Relaxed structures from a DFT study of these cases, among others:
- the reaction 1/2 S2(g) → S(surface) on initially bare Al(111), after adsorbing 1.2 S per nm²
- the reaction S(g) → S(surface) on initially bare Al(111), after adsorbing 1.2 S per nm²
- the reaction H2S(g) → S(surface) + H2(g) on initially bare Al(111), after adsorbing 1.2 S per nm²
- the removal of one surface atom as Al(g) on initially bare Al(111), after adsorbing 1.2 S per nm²
- the removal of one surface atom as Al(g) on bare Al(111)
- the reaction 1/2 S2(g) → S(surface) on initially bare Al(111), after adsorbing 3.6 S per nm²
- the reaction S(g) → S(surface) on initially bare Al(111), after adsorbing 3.6 S per nm²
- the reaction H2S(g) → S(surface) + H2(g) on initially bare Al(111), after adsorbing 3.6 S per nm²

They can include metastable forms and reference structures, such as a clean host or a free molecule. Learned potentials proposed many of the starting structures, and made any amorphous part.

A coverage's candidates (Al60S), relaxed in r2SCAN+rVV10 with the first 24 atoms held:
61
Lattice="9.7696 0 0 -4.8848 8.4608 0 0 0 29" pbc="T T F"
Al 3.256 0 2
Al 8.141 0 2
Al 0.814 1.41 2
Al 5.699 1.41 2
Al -1.628 2.82 2
Al 3.256 2.82 2
Al 0.814 4.23 2
Al 5.699 4.23 2
Al -1.628 5.641 2
Al 3.256 5.641 2
Al -4.071 7.051 2
Al 0.814 7.051 2
Al 1.628 0 4.303
Al 6.513 0 4.303
Al -0.814 1.41 4.303
Al 4.071 1.41 4.303
Al 1.628 2.82 4.303
Al 6.513 2.82 4.303
Al -0.814 4.23 4.303
Al 4.071 4.23 4.303
Al -3.256 5.641 4.303
Al 1.628 5.641 4.303
Al -0.814 7.051 4.303
Al 4.071 7.051 4.303
Al 4.888 0.003 6.621
Al 2.439 1.411 6.623
Al -0.013 2.822 6.62
Al 4.89 2.809 6.623
Al -2.434 4.221 6.62
Al 2.437 4.229 6.61
Al -0.001 5.639 6.618
Al 4.887 5.638 6.622
Al -2.442 7.045 6.61
Al 2.443 7.056 6.621
Al 4.872 8.46 6.623
Al 7.326 1.409 6.654
Al 0.818 1.407 8.916
Al 3.252 2.822 8.926
Al 0.817 4.227 8.922
Al 5.693 4.233 8.916
Al -1.633 5.641 8.922
Al 3.245 5.634 8.924
Al -4.068 7.048 8.926
Al 0.805 7.037 8.907
Al -1.629 8.448 8.924
Al 8.132 0.008 9.01
Al 5.71 1.407 9.01
Al 8.133 2.807 9.013
Al 4.013 1.405 11.241
Al -0.787 4.278 11.241
Al 4.095 6.998 11.241
Al -0.703 1.415 11.337
Al 1.63 2.834 11.282
Al 6.46 2.919 11.336
Al 4.054 4.224 11.282
Al -3.247 5.65 11.282
Al 1.635 5.627 11.281
Al -0.831 7.051 11.281
Al -3.255 8.445 11.282
Al 1.567 8.356 11.326
S 7.32 1.399 12.888

A coverage's candidates (Al60S3), relaxed in r2SCAN+rVV10 with the first 24 atoms held:
63
Lattice="9.7696 0 0 -4.8848 8.4608 0 0 0 29" pbc="T T F"
Al 3.256 0 2
Al 8.141 0 2
Al 0.814 1.41 2
Al 5.699 1.41 2
Al -1.628 2.82 2
Al 3.256 2.82 2
Al 0.814 4.23 2
Al 5.699 4.23 2
Al -1.628 5.641 2
Al 3.256 5.641 2
Al -4.071 7.051 2
Al 0.814 7.051 2
Al 1.628 0 4.303
Al 6.513 0 4.303
Al -0.814 1.41 4.303
Al 4.071 1.41 4.303
Al 1.628 2.82 4.303
Al 6.513 2.82 4.303
Al -0.814 4.23 4.303
Al 4.071 4.23 4.303
Al -3.256 5.641 4.303
Al 1.628 5.641 4.303
Al -0.814 7.051 4.303
Al 4.071 7.051 4.303
Al 4.896 0.002 6.613
Al 2.437 1.421 6.613
Al 7.32 1.4 6.617
Al 0.011 2.822 6.613
Al 4.882 2.817 6.615
Al -2.448 4.241 6.613
Al 2.436 4.22 6.617
Al -0.002 5.637 6.615
Al 4.896 5.642 6.613
Al -2.449 7.04 6.617
Al 2.437 7.061 6.613
Al 4.882 8.458 6.615
Al 8.138 2.816 8.841
Al 3.253 5.636 8.841
Al -1.632 8.456 8.841
Al 0.798 1.385 8.956
Al 5.683 1.431 8.957
Al 3.28 2.818 8.957
Al 5.683 4.205 8.956
Al 0.798 4.251 8.957
Al -1.604 5.638 8.957
Al 0.798 7.025 8.956
Al 5.683 7.071 8.957
Al 3.28 8.459 8.957
Al 1.624 2.816 11.132
Al 6.509 5.636 11.132
Al 1.624 8.456 11.132
Al 1.699 0 11.301
Al 4.03 1.343 11.297
Al -0.851 1.473 11.3
Al 6.584 2.82 11.301
Al -0.855 4.163 11.297
Al 4.033 4.293 11.3
Al 1.699 5.641 11.301
Al 4.03 6.984 11.297
Al -0.851 7.114 11.3
S 4.879 2.814 12.886
S -0.005 5.634 12.886
S 4.88 8.454 12.886

A coverage's candidates (Al60S4), relaxed in r2SCAN+rVV10 with the first 24 atoms held:
64
Lattice="9.7696 0 0 -4.8848 8.4608 0 0 0 29" pbc="T T F"
Al 3.256 0 2
Al 8.141 0 2
Al 0.814 1.41 2
Al 5.699 1.41 2
Al -1.628 2.82 2
Al 3.256 2.82 2
Al 0.814 4.23 2
Al 5.699 4.23 2
Al -1.628 5.641 2
Al 3.256 5.641 2
Al -4.071 7.051 2
Al 0.814 7.051 2
Al 1.628 0 4.303
Al 6.513 0 4.303
Al -0.814 1.41 4.303
Al 4.071 1.41 4.303
Al 1.628 2.82 4.303
Al 6.513 2.82 4.303
Al -0.814 4.23 4.303
Al 4.071 4.23 4.303
Al -3.256 5.641 4.303
Al 1.628 5.641 4.303
Al -0.814 7.051 4.303
Al 4.071 7.051 4.303
Al 4.879 0 6.594
Al 9.764 0 6.594
Al 2.441 1.411 6.641
Al 7.326 1.411 6.641
Al 0 2.817 6.594
Al 4.885 2.817 6.594
Al 2.437 4.23 6.594
Al 7.322 4.23 6.594
Al -0.001 5.642 6.641
Al 4.883 5.642 6.641
Al -2.443 7.047 6.594
Al 2.442 7.047 6.594
Al 3.245 0.01 8.919
Al 8.13 0.01 8.919
Al 0.824 1.407 8.919
Al 5.709 1.407 8.919
Al 3.244 2.804 8.915
Al 8.129 2.804 8.915
Al 0.803 4.24 8.919
Al 5.687 4.24 8.919
Al -1.619 5.638 8.919
Al 3.266 5.638 8.919
Al 0.802 7.034 8.915
Al 5.687 7.034 8.915
Al -0.779 1.411 11.218
Al 4.106 1.411 11.218
Al 1.607 2.854 11.217
Al 6.491 2.854 11.217
Al -0.84 4.192 11.218
Al 4.045 4.192 11.218
Al -3.221 5.641 11.218
Al 1.664 5.641 11.218
Al -0.836 7.084 11.217
Al 4.049 7.084 11.217
Al -3.282 8.422 11.218
Al 1.602 8.422 11.218
S 2.436 1.405 12.86
S 7.321 1.405 12.86
S -0.006 5.635 12.86
S 4.879 5.635 12.86

A coverage's candidates (Al60S6), relaxed in r2SCAN+rVV10 with the first 24 atoms held:
66
Lattice="9.7696 0 0 -4.8848 8.4608 0 0 0 29" pbc="T T F"
Al 3.256 0 2
Al 8.141 0 2
Al 0.814 1.41 2
Al 5.699 1.41 2
Al -1.628 2.82 2
Al 3.256 2.82 2
Al 0.814 4.23 2
Al 5.699 4.23 2
Al -1.628 5.641 2
Al 3.256 5.641 2
Al -4.071 7.051 2
Al 0.814 7.051 2
Al 1.628 0 4.303
Al 6.513 0 4.303
Al -0.814 1.41 4.303
Al 4.071 1.41 4.303
Al 1.628 2.82 4.303
Al 6.513 2.82 4.303
Al -0.814 4.23 4.303
Al 4.071 4.23 4.303
Al -3.256 5.641 4.303
Al 1.628 5.641 4.303
Al -0.814 7.051 4.303
Al 4.071 7.051 4.303
Al 2.462 1.411 6.611
Al 7.336 1.402 6.596
Al 0.01 2.803 6.595
Al 4.891 2.845 6.61
Al 2.473 4.226 6.59
Al 7.319 4.239 6.594
Al -0.024 5.637 6.614
Al 4.886 5.631 6.619
Al -2.446 7.043 6.621
Al 2.435 7.027 6.61
Al -4.876 8.449 6.585
Al -0.018 8.44 6.596
Al 5.706 1.403 8.822
Al -1.637 2.835 8.85
Al 0.819 4.215 8.82
Al 0.844 1.415 8.883
Al 3.257 2.78 8.948
Al 3.246 8.436 8.886
Al 5.7 4.299 9.01
Al -1.695 5.67 9.023
Al 3.271 5.654 8.99
Al 0.851 7.021 8.959
Al 5.681 7.076 8.965
Al -1.656 8.459 9.001
Al -0.791 1.385 11.095
Al 6.589 2.741 11.139
Al -0.77 4.116 11.141
Al 4.199 1.342 11.236
Al 4.053 4.144 11.189
Al 1.629 5.486 11.239
Al -0.737 7.03 11.197
Al 6.589 0.026 11.267
Al 1.586 2.766 11.262
S -4.402 7.634 11.578
Al -3.118 5.406 11.831
S 2.752 1.778 13.064
S 1.966 6.972 13.06
S 4.901 4.717 13.287
S -1.646 6.568 13.298
Al 4.166 6.852 13.43
Al -3.127 8.273 13.436
S 5.084 8.114 14.966

A coverage's candidates (Al60S9), relaxed in r2SCAN+rVV10 with the first 24 atoms held:
69
Lattice="9.7696 0 0 -4.8848 8.4608 0 0 0 29" pbc="T T F"
Al 3.256 0 2
Al 8.141 0 2
Al 0.814 1.41 2
Al 5.699 1.41 2
Al -1.628 2.82 2
Al 3.256 2.82 2
Al 0.814 4.23 2
Al 5.699 4.23 2
Al -1.628 5.641 2
Al 3.256 5.641 2
Al -4.071 7.051 2
Al 0.814 7.051 2
Al 1.628 0 4.303
Al 6.513 0 4.303
Al -0.814 1.41 4.303
Al 4.071 1.41 4.303
Al 1.628 2.82 4.303
Al 6.513 2.82 4.303
Al -0.814 4.23 4.303
Al 4.071 4.23 4.303
Al -3.256 5.641 4.303
Al 1.628 5.641 4.303
Al -0.814 7.051 4.303
Al 4.071 7.051 4.303
Al 2.445 1.388 6.611
Al 7.343 1.384 6.628
Al 0.012 2.816 6.596
Al 4.9 2.801 6.631
Al 2.432 4.211 6.636
Al 7.326 4.209 6.584
Al 0.02 5.645 6.578
Al 4.864 5.625 6.599
Al -2.46 7.042 6.565
Al 2.42 7.059 6.597
Al 0.007 8.433 6.621
Al 4.859 8.445 6.611
Al -1.632 5.637 8.822
Al 0.777 1.421 8.886
Al 5.738 1.367 8.931
Al 3.286 2.8 8.869
Al -1.642 2.858 8.924
Al 5.687 4.305 8.906
Al 3.216 5.685 8.907
Al 5.707 7.032 8.913
Al -1.654 8.443 8.877
Al 0.794 4.229 8.983
Al 0.795 7.007 9.146
Al 3.245 8.456 9.141
Al 3.99 4.274 11.044
Al 1.801 2.574 11.088
Al 6.396 2.954 11.068
Al 4.3 1.098 11.205
Al -3.757 8.401 11.214
S 0.113 7.183 11.468
S 8.55 0.269 11.57
Al 7.209 3.751 13.379
Al 3.843 4.957 13.52
Al 0.308 6.424 13.547
Al 1.153 2.598 13.582
Al -3.144 7.581 13.587
Al 8.087 0.225 13.743
Al 4.475 1.454 13.744
S -0.392 4.296 14.132
S 5.955 5.469 14.396
S 2.435 6.619 14.447
S 6.644 1.796 14.625
S 0.351 0.691 14.738
S -1.088 7.859 14.7
S 3.139 3.083 14.761

A coverage's candidates (Al60S12), relaxed in r2SCAN+rVV10 with the first 24 atoms held:
72
Lattice="9.7696 0 0 -4.8848 8.4608 0 0 0 29" pbc="T T F"
Al 3.256 0 2
Al 8.141 0 2
Al 0.814 1.41 2
Al 5.699 1.41 2
Al -1.628 2.82 2
Al 3.256 2.82 2
Al 0.814 4.23 2
Al 5.699 4.23 2
Al -1.628 5.641 2
Al 3.256 5.641 2
Al -4.071 7.051 2
Al 0.814 7.051 2
Al 1.628 0 4.303
Al 6.513 0 4.303
Al -0.814 1.41 4.303
Al 4.071 1.41 4.303
Al 1.628 2.82 4.303
Al 6.513 2.82 4.303
Al -0.814 4.23 4.303
Al 4.071 4.23 4.303
Al -3.256 5.641 4.303
Al 1.628 5.641 4.303
Al -0.814 7.051 4.303
Al 4.071 7.051 4.303
Al 7.337 1.391 6.546
Al 2.435 1.39 6.586
Al 0.015 2.83 6.617
Al 4.885 2.828 6.573
Al -2.442 4.23 6.594
Al 0.012 5.602 6.597
Al -2.465 7.038 6.587
Al 2.45 7.015 6.588
Al -0.009 8.437 6.551
Al 4.878 8.411 6.611
Al 2.424 4.222 6.657
Al 4.879 5.651 6.678
Al 5.718 1.375 8.808
Al 8.136 2.81 8.842
Al 0.8 1.369 8.859
Al 3.312 2.76 8.884
Al 5.74 4.253 8.902
Al -1.615 5.656 8.88
Al 0.803 7.045 8.865
Al -1.626 8.432 8.918
Al 3.241 8.446 8.911
Al 3.239 5.643 8.978
Al 0.833 4.222 9.167
Al 5.685 7.054 9.171
Al 4.059 3.992 11.129
Al 1.834 2.313 11.192
Al -1.785 3.351 11.332
Al 4.211 6.659 11.52
Al 1.379 5.092 11.751
S 2.905 0.448 11.996
S 1.931 7.391 12.024
S 5.878 2.749 12.108
S -1.087 5.378 12.146
S -0.343 1.788 12.249
Al 5.002 6.633 14.009
Al 2.169 4.322 14.131
Al 2.953 0.563 14.157
Al 1.689 7.681 14.244
Al 5.761 2.962 14.302
Al -1.186 5.334 14.361
Al -0.448 1.783 14.462
S 3.607 2.62 15.036
S 6.423 5.018 15.098
S -0.471 7.425 15.08
S 0.932 0.105 15.213
S 7.156 1.303 15.162
S 3.042 6.185 15.313
S 0.153 3.781 15.416
